Relaxed crystal structures

AgAlSi3O8 (P-1), relaxed in HSE06:
{"group": "P-1", "cell": {"a": 7.193, "b": 7.526, "c": 7.807, "alpha": 113.99, "beta": 108.36, "gamma": 99.18}, "sites": [["Ag", "2i", 0.1595, 0.2946, 0.2654], ["Al", "2i", 0.2059, 0.8436, 0.1803], ["Si", "2i", 0.2417, 0.1925, 0.8206], ["Si", "2i", 0.3133, 0.5918, 0.8097], ["Si", "2i", 0.3676, 0.813, 0.5723], ["O", "2i", 0.039, 0.1337, 0.8567], ["O", "2i", 0.186, 0.7056, 0.9284], ["O", "2i", 0.2306, 0.3455, 0.7215], ["O", "2i", 0.2693, 0.9884, 0.6679], ["O", "2i", 0.285, 0.7258, 0.3284], ["O", "2i", 0.2822, 0.6186, 0.6059], ["O", "2i", 0.3824, 0.095, 0.3051], ["O", "2i", 0.4408, 0.3129, 0.0431]]}
